Relaxed structures: amorphous In34Mg30Zn25Ga11 oxide

A learned potential made each cell by melting and quenching, and DFT then relaxed it at 0 K.

A cell of the glass, with its volume free (Ga5In15Mg13O54Zn11), relaxed in r2SCAN+rVV10:
98
Lattice="10.7218 0 0 0 10.7218 0 0 0 10.7218" pbc="T T T"
O 0.839 9.215 0.024
O 5.865 4.314 0.144
O 2.918 2.826 0.33
Ga 6.977 0.289 0.354
Zn 8.509 7.994 0.451
O 4.688 6.985 0.61
O 1.846 6.033 0.911
Mg 9.719 1.853 0.997
O 10.623 3.709 1.084
Zn 4.582 2.973 1.162
O 3.565 9.277 1.341
O 8.044 3.124 1.353
Zn 1.786 4.063 1.376
O 5.503 1.037 1.594
Mg 0.235 7.186 1.589
O 8.143 0.622 1.808
In 1.55 9.943 1.801
Mg 5.808 5.542 1.892
In 3.169 7.212 2
O 0.157 0.698 2.114
O 9.11 8.377 2.26
Ga 4.431 10.508 2.405
In 9.208 4.404 2.523
O 5.34 3.625 2.821
In 6.874 2.089 2.938
O 7.51 5.911 2.933
O 1.46 8.165 2.925
O 2.824 0.473 3.049
O 10.376 6.02 3.121
O 2.346 3.834 3.263
O 4.451 6.284 3.288
In 9.168 10.287 3.352
In 1.277 1.853 3.527
Ga 8.949 7.142 3.732
O 10.447 3.235 3.789
O 4.844 9.706 4.031
Mg 4.088 4.486 4.187
O 7.844 3.469 4.251
O 7.479 0.659 4.47
Zn 4.849 7.739 4.485
O 10.332 0.698 4.705
In 1.004 4.69 4.686
Ga 7.149 5.15 4.691
O 9.575 8.63 4.82
Zn 0.895 8.167 4.87
Mg 3.287 10.656 5.035
O 8.573 6.121 5.346
O 2.127 1.474 5.409
In 9.253 2.464 5.394
O 5.554 5.008 5.489
O 6.584 8.031 5.523
In 6.365 10.124 5.681
O 0.947 6.453 5.753
O 2.958 4.375 5.934
O 1.904 9.503 5.876
O 3.832 7.297 6.114
O 10.475 3.955 6.417
In 0.57 0.35 6.524
Zn 8.494 8.233 6.46
Mg 10.027 5.832 6.644
O 4.567 10.574 6.678
Zn 2.63 2.674 6.763
Mg 5.628 6.896 6.835
Mg 2.503 6.049 6.965
O 9.441 1.602 7.219
Mg 4.904 4.274 7.223
In 3.199 8.8 7.456
O 7.524 9.762 7.458
O 6.387 5.435 7.937
O 9.36 7.181 7.857
O 4.265 2.597 8.026
O 1.472 1.786 8.083
O 10.621 9.891 8.147
Mg 10.49 2.998 8.315
O 1.826 7.423 8.384
O 4.995 7.991 8.532
In 4.75 0.725 8.634
O 3.622 5.221 8.59
In 8.795 0.309 8.68
Zn 8.126 5.986 8.769
O 0.991 4.475 9.06
Mg 0.046 8.081 9.072
Mg 6.767 8.815 9.085
O 3.081 10.185 9.121
Zn 2.717 3.431 9.242
O 8.75 4.179 9.306
In 1.132 0.243 9.561
In 5.319 6.023 9.644
O 7.075 1.647 9.715
Zn 2.084 6.05 9.704
O 10.16 1.477 9.883
O 7.189 7.116 10.071
O 5.608 10.171 10.059
O 8.174 9.736 10.246
Ga 7.404 3.393 10.316
Zn 10.291 4.95 10.341
Mg 4.2 8.813 10.272
O 10.063 6.858 10.598

A cell of the glass, with its volume free (Ga5In15Mg14O55Zn11), relaxed in r2SCAN+rVV10:
100
Lattice="10.759 0 0 0 10.759 0 0 0 10.759" pbc="T T T"
In 2.858 8.873 0.091
O 4.038 10.659 0.075
Ga 9.726 3.748 0.241
In 5.254 2.469 0.323
In 10.712 6.493 0.269
O 6.598 8.978 0.456
O 9.587 0.296 0.737
O 6.763 1.073 0.704
O 0.579 4.532 0.712
O 9.336 8.007 0.659
Mg 7.291 4.6 0.918
O 1.411 7.706 1.029
O 1.479 10.405 1.084
O 3.224 2.535 1.201
Mg 5.544 7.593 1.292
Zn 10.493 9.462 1.598
O 3.67 5.478 1.66
Zn 8.465 1.466 1.81
O 8.763 3.432 1.782
O 6.808 6.187 1.83
In 3.172 0.543 1.917
O 3.984 8.512 2.096
Mg 6.542 10.261 2.119
O 5.662 3.356 2.263
Zn 2.663 6.908 2.291
Mg 8.36 7.248 2.496
O 10.098 6.23 2.712
In 3.434 3.935 2.979
Zn 10.293 4.29 3.017
O 4.882 0.133 3.113
O 7.244 8.736 3.134
O 7.653 0.826 3.441
O 1.422 3.902 3.512
In 6.366 4.989 3.523
O 10.255 9.166 3.611
Zn 5.902 1.917 3.704
Ga 3.763 9.196 3.8
O 2.449 10.656 3.98
O 2.384 7.556 4.09
In 0.32 7.293 4.281
Mg 8.364 9.897 4.313
O 4.554 5.33 4.391
O 7.695 6.301 4.519
O 4.076 2.536 4.572
O 6.936 3.393 4.771
O 9.693 3.434 4.794
Zn 6.607 7.876 4.851
In 0.536 10.512 5.012
Mg 8.29 1.9 5.08
Ga 3.094 1.185 5.305
O 4.629 8.559 5.3
Mg 3.53 6.613 5.435
In 0.891 3.879 5.537
Zn 8.387 4.739 5.464
O 9.435 0.318 5.613
O 1.38 1.62 5.88
Zn 4.572 4.007 5.915
O 0.164 6.056 5.902
O 7.37 9.237 5.913
O 2.73 4.798 6.167
O 1.275 9.032 6.285
Mg 5.729 10.167 6.429
O 6.874 1.064 6.464
O 3.831 0.223 6.655
Mg 3.204 9.065 7.012
Mg 8.531 10.158 7.176
O 5.708 3.906 7.409
O 8.589 5.062 7.364
Mg 9.817 6.532 7.437
O 3.601 7.081 7.43
O 0.556 3.673 7.652
Mg 0.802 1.684 7.789
Ga 6.371 2.212 7.76
In 2.013 5.589 7.933
O 9.27 8.323 7.976
Zn 9.512 3.532 8.169
In 0.46 8.975 8.228
O 5.074 9.393 8.202
O 10.425 0.191 8.515
Ga 4.964 7.609 8.62
Zn 3.501 0.485 8.717
In 7.016 4.928 8.709
O 7.924 2.624 8.785
O 6.687 6.977 8.821
O 0.515 6.735 8.879
O 2.364 9.416 8.877
O 7.76 10.323 8.983
O 5.18 1.582 9.08
O 2.02 1.538 9.298
O 2.963 4.626 9.454
Mg 8.842 0.999 9.711
In 8.067 8.357 9.779
In 5.929 10.467 9.918
O 10.373 2.44 9.952
O 8.731 5.154 10.307
Zn 0.578 0.557 10.38
In 1.861 3.244 10.421
O 5.856 4.366 10.386
O 4.329 7.351 10.355
Mg 4.209 5.429 10.613

A cell of the glass, with its volume free (Ga5In15Mg13O54Zn11), relaxed in r2SCAN+rVV10:
98
Lattice="10.7157 0 0 0 10.7157 0 0 0 10.7157" pbc="T T T"
Mg 7.128 10.111 0.058
O 4.406 2.925 0.194
Mg 4.891 7.192 0.247
O 8.343 3.635 0.409
O 0.033 5.9 0.429
O 0.501 9.081 0.656
Ga 3.818 1.147 0.831
O 5.93 5.532 0.812
Zn 9.966 4.264 1.142
O 3.077 7.233 1.292
Mg 7.835 1.833 1.358
O 1.133 3.432 1.442
In 2.018 5.37 1.503
O 9.772 0.99 1.574
Ga 5.128 3.997 1.56
O 8.688 7.69 1.698
Zn 6.934 6.817 2.025
O 5.511 8.194 2.009
O 7.5 10.591 1.958
Mg 1.311 8.283 2.213
Zn 9.304 9.782 2.189
O 6.501 3.017 2.447
O 4.011 1.408 2.595
Mg 0.133 2.183 2.617
O 3.651 4.453 2.583
Ga 3.953 7.814 2.916
O 9.645 3.799 3.062
O 1.116 6.447 3.141
Zn 6.388 9.581 3.106
Zn 2.719 2.887 3.43
O 2.664 9.087 3.413
In 9.623 6.738 3.453
O 1.492 1.307 3.636
O 7.542 5.971 3.634
Zn 7.798 4.066 3.663
O 10.28 8.795 3.666
Mg 3.251 0.261 4.092
In 5.584 2.005 4.052
O 4.478 6.789 4.353
O 5.325 10.685 4.376
Mg 10.608 4.187 4.739
O 7.158 8.651 4.65
O 1.812 4.014 4.91
In 2.689 5.85 4.917
O 3.872 2.307 5.099
Mg 6.41 6.855 5.099
O 6.99 3.071 5.227
In 1.341 8.942 5.236
O 9.918 5.873 5.297
Mg 8.918 9.27 5.254
Zn 0.743 1.1 5.374
O 10.028 2.512 5.545
O 2.642 10.433 5.88
Zn 8.292 1.837 6.038
O 10.538 10.198 5.953
In 6.089 9.933 6.142
O 2.086 7.334 6.196
Ga 3 3.209 6.427
O 7.991 0.041 6.491
O 7.102 5.934 6.727
O 3.562 4.963 6.813
O 1.576 2.065 6.934
Zn 6.92 4.063 7.004
O 8.827 8.245 6.953
O 5.411 8.248 7.122
In 9.223 6.286 7.222
Mg 3.588 7.437 7.442
In 10.551 2.949 7.586
O 5.117 0.363 7.729
O 8.434 2.944 7.738
In 2.646 0.431 7.825
O 10.714 4.952 7.922
In 9.549 9.905 7.875
O 3.606 2.556 8.309
Zn 6.567 7.092 8.342
O 3.026 9.084 8.579
O 0.704 10.455 8.682
O 6.095 3.936 8.812
In 4.082 4.621 8.855
O 0.319 7.461 8.949
In 4.967 9.426 9.01
O 4.512 6.629 9.083
In 5.526 1.885 9.207
O 8.246 6.351 9.279
Ga 0.741 5.73 9.39
O 10.673 2.373 9.623
Zn 8.67 2.48 9.591
Mg 1.461 8.845 9.623
O 8.967 9.741 9.911
O 2.253 4.803 9.957
O 6.359 8.377 10.054
O 7.302 1.295 10.172
Mg 7.25 4.904 10.159
Mg 1.807 2.875 10.354
In 9.465 7.696 10.458
O 5.013 0.125 10.598
In 0.112 0.391 10.612
O 2.219 0.98 10.668

A cell of the glass, with its volume free (Ga5In15Mg13O54Zn11), relaxed in r2SCAN+rVV10:
98
Lattice="10.6671 0 0 0 10.6671 0 0 0 10.6671" pbc="T T T"
In 5.047 0.93 0.11
O 2.216 4.389 0.35
In 8.541 1.767 0.606
O 5.037 7.491 0.6
O 3.114 1.228 0.747
Mg 3.624 5.759 0.699
O 0.152 1.568 0.845
O 8.043 5.377 0.813
Mg 6.476 4.003 0.949
Ga 10.597 10.397 0.946
Zn 9.282 6.971 1.022
O 8.698 10.331 1.017
Mg 1.808 8.131 1.196
O 6.401 2.021 1.417
O 0.366 6.956 1.744
O 5.682 10.248 1.671
Ga 4.9 8.651 2.034
O 3.074 9.144 2.332
O 8.995 2.654 2.418
O 8.247 7.81 2.509
Mg 2.999 0.497 2.571
Mg 0.212 2.478 2.64
O 2.951 6.287 2.555
O 10.639 9.894 2.73
O 6.106 4.868 2.845
Ga 1.172 5.821 2.899
Ga 6.238 0.889 3.011
Ga 8.815 9.452 3.022
Zn 7.748 3.731 3.303
O 0.794 4.117 3.478
O 5.165 7.601 3.516
In 7.069 6.623 3.636
O 1.537 1.408 3.668
Zn 4.379 5.494 3.656
O 4.524 1.029 3.759
O 7.453 10.396 3.869
Mg 3.058 7.886 4
O 6.902 2.303 4.334
O 8.442 5.071 4.5
O 0.944 6.597 4.652
In 0.542 10.529 4.737
Mg 2.205 2.87 4.84
O 3.702 4.182 4.869
O 9.437 9.206 4.973
O 2.288 9.45 5.113
In 5.156 2.746 5.349
In 10.406 4.869 5.286
Zn 3.892 10.593 5.302
Zn 8.345 1.781 5.593
Zn 10.318 7.691 5.649
O 3.535 6.965 5.671
O 6.964 7.144 5.7
In 7.345 9.454 5.841
O 3.522 1.682 6.139
O 10.145 1.05 6.161
O 5.25 9.459 6.185
O 1.153 3.767 6.267
Mg 2.64 5.346 6.392
Zn 5.185 7.442 6.439
In 7.68 5.213 6.546
O 6.934 0.846 6.718
O 9.6 6.279 6.696
Mg 2.355 8.297 6.74
O 8.796 3.291 6.916
O 6.014 3.894 7.008
Mg 0.074 2.615 7.482
O 0.508 9.149 7.637
Zn 9.658 10.408 7.591
O 1.775 6.691 7.686
O 8.247 9.026 7.716
Zn 5.165 10.637 7.758
Mg 3.363 2.367 7.913
O 3.178 4.286 8.067
O 3.261 9.509 8.131
In 7.181 2.341 8.179
Mg 8.969 7.246 8.335
O 5.275 6.87 8.358
O 1.67 1.605 8.548
Zn 4.951 4.855 8.482
O 7.739 5.672 8.578
Zn 1.648 10.409 8.737
O 5.063 1.736 8.798
O 8.706 0.832 9.134
Mg 0.966 7.867 9.136
O 0.135 3.611 9.237
In 1.575 5.26 9.186
In 4.159 8.225 9.459
O 10.381 6.439 9.596
O 5.654 9.87 9.554
In 7.723 9.734 9.746
In 9.149 4.686 9.783
O 7.643 3.181 10.03
In 6.606 6.5 10.202
O 8.216 7.84 10.203
O 2.536 7.157 10.297
In 1.704 2.486 10.467
O 5.198 4.888 10.454
O 0.961 9.425 10.481

A cell of the glass, with its volume free (Ga5In15Mg13O54Zn11), relaxed in r2SCAN+rVV10:
98
Lattice="10.6693 0 0 0 10.6693 0 0 0 10.6693" pbc="T T T"
O 10.254 10.073 0.117
O 1.974 1.78 0.3
Mg 3.168 7.883 0.356
O 4.75 3.709 0.591
Ga 5.762 10.009 0.67
O 5.158 1.062 0.825
Zn 0.817 6.343 0.785
Mg 0.064 1.243 0.865
In 2.767 3.602 0.944
Mg 5.609 5.366 1.196
O 7.53 9.974 1.177
In 3.095 0.278 1.312
O 9.895 7.138 1.458
O 1.222 4.67 1.641
O 4.478 9.163 1.709
O 9.043 4.185 1.851
O 6.743 6.903 1.884
O 1.952 7.656 1.933
In 0.229 8.879 1.878
Zn 5.297 2.494 2.139
O 1.279 0.019 2.223
Mg 8.505 6.108 2.284
O 9.473 1.395 2.436
O 3.416 2.189 2.628
Zn 8.049 2.82 2.821
O 6.375 3.949 2.788
O 4.248 6.026 2.923
In 8.151 10.512 3.136
In 0.04 4.093 3.244
In 5.483 7.911 3.195
O 9.891 9.428 3.622
Mg 0.213 0.595 3.7
In 2.482 6.861 3.756
O 7.222 1.538 4.11
O 6.652 9.418 4.1
O 9.261 5.478 4.208
In 5.293 4.852 4.274
O 0.642 2.392 4.397
In 2.725 2.266 4.545
O 1.613 5.06 4.468
O 3.851 8.331 4.657
Mg 5.861 0.272 5.145
O 6.109 6.591 5.072
O 3.942 0.685 5.342
Zn 0.019 6.144 5.32
O 1.295 10.576 5.313
O 4.091 3.677 5.393
O 1.226 7.677 5.363
Zn 7.86 5.881 5.604
Ga 2.957 9.735 5.564
In 10.413 9.11 5.766
O 8.87 10.505 5.813
Zn 7.601 8.959 5.853
Mg 8.161 1.667 5.973
Mg 2.337 4.651 6.325
O 8.84 7.496 6.277
Mg 0.725 1.389 6.524
In 4.867 7.506 6.695
O 6.407 1.337 6.757
O 5.954 9.364 6.757
O 2.245 2.702 6.882
O 7.82 4.494 6.93
In 4.536 2.356 7.042
O 9.72 2.274 7.068
O 0.559 5.411 7.081
O 3.305 6.133 7.201
O 3.184 8.963 7.251
Zn 9.69 4.161 7.398
Mg 1.847 7.454 7.482
O 0.184 8.527 7.849
O 6.064 6.459 8.086
O 1.423 0.477 8.208
Ga 6.211 10.598 8.173
In 9.39 7.101 8.3
O 5.059 3.849 8.381
Ga 6.779 4.625 8.525
O 4.649 0.992 8.675
Mg 3.261 10.313 8.664
Zn 8.826 1.796 8.801
O 7.931 0.112 8.9
In 1.42 2.364 9.038
Mg 3.97 5.396 8.976
Zn 0.931 5.327 9.104
O 9.659 5.221 9.173
O 7.404 2.945 9.444
Zn 0.839 9.599 9.353
O 2.386 4.174 9.493
O 5.657 9.32 9.631
O 1.621 7.025 9.736
O 8.286 8.039 9.693
Zn 5.534 2.457 9.922
O 10.182 2.491 10.029
In 6.379 7.282 10.023
O 7.089 5.3 10.325
O 2.598 9.634 10.339
Ga 8.52 9.732 10.287
Mg 8.75 4.054 10.543
O 4.475 6.523 10.553

A cell of the glass, with its volume free (Ga4In16Mg14O56Zn12), relaxed in r2SCAN+rVV10:
102
Lattice="10.7347 0 0 0 10.7347 0 0 0 10.7347" pbc="T T T"
Ga 9.126 4.817 0.08
O 1.653 9.232 0.109
O 7.409 0.367 0.236
Mg 3.322 2.076 0.3
In 10.628 7.9 0.254
In 1.634 4.7 0.429
Zn 5.597 4.3 0.56
Zn 4.839 7.356 0.696
O 4.321 0.533 1.082
Zn 10.602 1.983 1.094
O 10.491 4.019 1.11
O 6.855 2.92 1.199
Zn 2.259 10.629 1.311
O 8.931 8.511 1.423
O 6.112 8.743 1.416
O 1.776 1.779 1.533
O 5.694 5.848 1.638
O 8.498 5.424 1.715
O 4.151 3.413 1.898
In 7.943 10.43 2.095
In 7.381 7.074 2.152
O 0.595 7.19 2.236
O 3.719 7.389 2.318
O 9.26 1.435 2.418
In 5.444 1.856 2.371
O 2.015 4.776 2.536
Zn 8.074 3.571 2.635
Mg 3.982 5.413 2.649
O 0.921 9.867 2.819
Mg 2.48 2.861 3.025
In 10.683 5.37 3.092
Mg 10.082 8.448 3.066
Zn 5.178 8.827 3.145
In 2.226 8.333 3.265
O 6.323 0.283 3.458
In 10.538 0.54 3.873
O 6.563 3.065 3.929
O 8.904 9.807 3.853
O 9.322 4.098 4.012
O 6.545 7.65 4.072
O 9.384 7.058 4.279
O 3.82 9.549 4.262
O 1.184 2.08 4.384
O 3.976 2.227 4.501
Mg 7.409 1.465 4.722
O 4.33 5.313 4.667
Mg 4.849 0.363 4.968
Ga 5.179 3.647 4.984
Mg 8.11 8.415 4.979
O 0.776 5.026 5.183
O 1.95 7.783 5.318
O 9.214 1.442 5.372
In 10.422 3.208 5.547
Zn 5.857 6.668 5.632
In 2.573 5.794 5.764
Zn 9.467 5.895 5.805
O 0.218 10.095 5.912
In 2.418 1.675 6.029
O 6.251 0.996 6.199
Mg 3.382 8.979 6.193
Ga 9.397 0.076 6.612
O 3.659 0.152 6.617
Ga 0.717 8.465 6.614
O 8.199 9.385 6.644
O 5.884 4.062 6.659
O 4.662 7.62 6.769
O 7.506 6.51 6.935
O 9.383 4.282 7.103
O 0.664 2.063 7.16
O 10.376 7.107 7.184
O 3.469 3.105 7.276
Zn 5.329 2.263 7.436
Mg 6.883 10.645 7.722
O 2.411 5.876 7.793
O 1.948 9.055 7.865
In 7.485 4.649 7.953
O 8.648 0.861 8.137
In 8.619 7.875 8.253
In 4.118 4.882 8.538
Mg 0.392 5.734 8.473
Zn 5.484 8.039 8.458
Zn 3.886 0.206 8.582
In 9.969 2.501 8.69
Zn 2.058 2.814 8.666
O 5.711 1.099 8.966
O 7.03 9.055 9.042
O 0.617 3.966 9.284
O 5.92 4.153 9.335
O 10.062 9.1 9.282
In 2.712 7.901 9.434
Mg 1.006 10.433 9.37
O 2.456 1.09 9.47
O 4.317 9.304 9.506
O 8.402 3.511 9.661
O 9.321 6.273 9.668
O 4.481 6.691 9.657
Mg 8.858 10.512 9.847
O 10.397 1.013 10.161
Mg 6.982 2.149 10.152
O 3.234 3.841 10.154
O 1.285 6.529 10.163
Mg 5.684 10.148 10.679
